Relaxed structures: Fm-3m CsF(100) on P63mc CdSe(10-10)

5 cells of CsF(100) on 3 of CdSe(10-10), with [011] along [1-210]; the film is strained by +2.9% and +0.5% in the plane and −0.5% along its normal. The learned potential PET-MAD placed the film on the substrate, for up to three pairs of terminations. DFT then relaxed up to 6 Å on each side of the interface, with the rest of the substrate held and the rest of the film rigid, and the same atoms of each slab alone.

The interface (36 Cd, 35 Cs, 35 F and 36 Se atoms), relaxed in r2SCAN+rVV10:
142
Lattice="4.3285 0 0 0 21.146 0 0 0 56" pbc="T T F"
Se 2.163 4.154 7.518
Se 2.163 11.203 7.518
Se 2.163 18.252 7.518
Cd 2.167 6.535 8.355
Cd 2.167 13.584 8.355
Cd 2.167 20.633 8.355
Cd 0 3.524 8.866
Cd 0 10.572 8.866
Cd 0 17.621 8.866
Se 0.001 0.805 8.986
Se 0.001 7.853 8.986
Se 0.001 14.902 8.986
Se 4.328 4.354 11.42
Se 4.328 11.402 11.42
Se 4.328 18.451 11.42
Cd 0.001 7.003 11.505
Cd 0.001 14.052 11.505
Cd 0.001 21.1 11.505
Se 2.164 0.87 12.698
Cd 2.164 3.523 12.698
Se 2.164 7.919 12.698
Cd 2.164 10.571 12.698
Se 2.164 14.967 12.698
Cd 2.164 17.62 12.698
Cd 2.164 -0.002 15.197
Se 2.164 4.394 15.197
Cd 2.164 7.047 15.197
Se 2.164 11.443 15.197
Cd 2.164 14.096 15.197
Se 2.164 18.492 15.197
Se 0 0.87 16.446
Cd 0 3.523 16.446
Se 0 7.919 16.446
Cd 0 10.571 16.446
Se 0 14.967 16.446
Cd 0 17.62 16.446
Cd 0 -0.002 18.945
Se 0 4.394 18.945
Cd 0 7.047 18.945
Se 0 11.443 18.945
Cd 0 14.096 18.945
Se 0 18.492 18.945
Se 2.164 0.87 20.195
Cd 2.164 3.523 20.195
Se 2.164 7.919 20.195
Cd 2.164 10.571 20.195
Se 2.164 14.967 20.195
Cd 2.164 17.62 20.195
Cd 2.164 -0.002 22.694
Se 2.164 4.394 22.694
Cd 2.164 7.047 22.694
Se 2.164 11.443 22.694
Cd 2.164 14.096 22.694
Se 2.164 18.492 22.694
Se 0 0.938 23.833
Se 0 7.893 23.936
Se 0 14.968 23.918
Cd 0 17.612 23.886
Cd 0 3.612 24.022
Cd 0 10.542 23.956
Cd 0.006 0.113 26.299
Cd 0.004 14.013 26.388
Se 0.004 18.495 26.411
Cd 0.004 7.057 26.457
Se 0.003 11.364 26.49
Se 0.001 4.318 26.581
Cd 2.168 17.145 26.847
Cd 2.165 3.152 27.625
Cd 2.167 10.326 27.598
Se 2.17 0.55 27.671
Se 2.168 14.779 27.715
Se 2.168 7.729 27.785
F 2.165 11.016 29.712
F 2.163 3.327 29.813
Cs 0 5.198 30.422
Cs 0.004 13.186 30.422
Cs 0.01 0.065 30.531
Cs 0.001 8.993 30.62
Cs 0.007 17.155 30.564
F 2.172 19.267 30.783
F 2.166 15.115 30.963
F 2.159 7.126 31.054
F 0.015 0.514 33.466
Cs 2.182 2.607 33.462
F 0.022 4.625 33.529
F 0.013 13.007 33.515
F 0.017 9.008 33.608
Cs 2.178 11.02 33.596
F 0.011 17.355 33.588
Cs 2.171 19.423 33.62
Cs 2.204 6.782 33.724
Cs 2.181 15.219 33.681
Cs 0.016 0.427 36.559
F 2.18 2.542 36.559
Cs 0.016 4.656 36.559
F 2.18 6.771 36.559
Cs 0.016 8.886 36.559
F 2.18 11 36.559
Cs 0.016 13.115 36.559
F 2.18 15.229 36.559
Cs 0.016 17.344 36.559
F 2.18 19.459 36.559
F 0.016 0.427 39.52
Cs 2.18 2.542 39.52
F 0.016 4.656 39.52
Cs 2.18 6.771 39.52
F 0.016 8.886 39.52
Cs 2.18 11 39.52
F 0.016 13.115 39.52
Cs 2.18 15.229 39.52
F 0.016 17.344 39.52
Cs 2.18 19.459 39.52
Cs 0.016 0.427 42.481
F 2.18 2.542 42.481
Cs 0.016 4.656 42.481
F 2.18 6.771 42.481
Cs 0.016 8.886 42.481
F 2.18 11 42.481
Cs 0.016 13.115 42.481
F 2.18 15.229 42.481
Cs 0.016 17.344 42.481
F 2.18 19.459 42.481
Cs 2.189 2.551 45.449
Cs 2.189 6.78 45.449
Cs 2.189 11.009 45.449
Cs 2.189 15.238 45.449
Cs 2.189 19.467 45.449
F 0.009 0.432 45.505
F 0.009 4.661 45.505
F 0.009 8.89 45.505
F 0.009 13.119 45.505
F 0.009 17.348 45.505
F 2.175 2.541 48.335
F 2.175 6.77 48.335
F 2.175 10.999 48.335
F 2.175 15.228 48.335
F 2.175 19.457 48.335
Cs 0.014 0.428 48.434
Cs 0.014 4.657 48.434
Cs 0.014 8.887 48.434
Cs 0.014 13.116 48.434
Cs 0.014 17.345 48.434

The strained slab of Fm-3m CsF(100) alone (35 Cs and 35 F atoms), relaxed in r2SCAN+rVV10:
70
Lattice="4.3285 0 0 0 21.146 0 0 0 32" pbc="T T F"
Cs 0 0.434 7.071
Cs 0.007 4.664 7.078
Cs 0.002 8.89 7.077
Cs 4.324 13.118 7.074
Cs 4.322 17.35 7.072
F 2.159 2.549 7.175
F 2.165 6.777 7.176
F 2.154 11.005 7.17
F 2.15 15.234 7.174
F 2.157 19.466 7.17
F 0.022 0.423 10.009
F 0.011 4.654 10.01
F 0.003 8.886 10.01
F 0.021 13.114 10.009
F 0.018 17.341 10.008
Cs 2.19 2.53 10.073
Cs 2.167 6.765 10.075
Cs 2.181 10.997 10.072
Cs 2.187 15.225 10.072
Cs 2.185 19.45 10.071
Cs 0.019 0.421 13.055
F 2.184 2.536 13.055
Cs 0.019 4.65 13.055
F 2.184 6.765 13.055
Cs 0.019 8.879 13.055
F 2.184 10.994 13.055
Cs 0.019 13.109 13.055
F 2.184 15.223 13.055
Cs 0.019 17.338 13.055
F 2.184 19.452 13.055
F 0.019 0.421 16.016
Cs 2.184 2.536 16.016
F 0.019 4.65 16.016
Cs 2.184 6.765 16.016
F 0.019 8.879 16.016
Cs 2.184 10.994 16.016
F 0.019 13.109 16.016
Cs 2.184 15.223 16.016
F 0.019 17.338 16.016
Cs 2.184 19.452 16.016
Cs 0.019 0.421 18.977
F 2.184 2.536 18.977
Cs 0.019 4.65 18.977
F 2.184 6.765 18.977
Cs 0.019 8.879 18.977
F 2.184 10.994 18.977
Cs 0.019 13.109 18.977
F 2.184 15.223 18.977
Cs 0.019 17.338 18.977
F 2.184 19.452 18.977
Cs 2.192 2.544 21.945
Cs 2.192 6.774 21.945
Cs 2.192 11.003 21.945
Cs 2.192 15.232 21.945
Cs 2.192 19.461 21.945
F 0.013 0.425 22
F 0.013 4.655 22
F 0.013 8.884 22
F 0.013 13.113 22
F 0.013 17.342 22
F 2.179 2.534 24.831
F 2.179 6.764 24.831
F 2.179 10.993 24.831
F 2.179 15.222 24.831
F 2.179 19.451 24.831
Cs 0.018 0.422 24.929
Cs 0.018 4.651 24.929
Cs 0.018 8.88 24.929
Cs 0.018 13.11 24.929
Cs 0.018 17.339 24.929
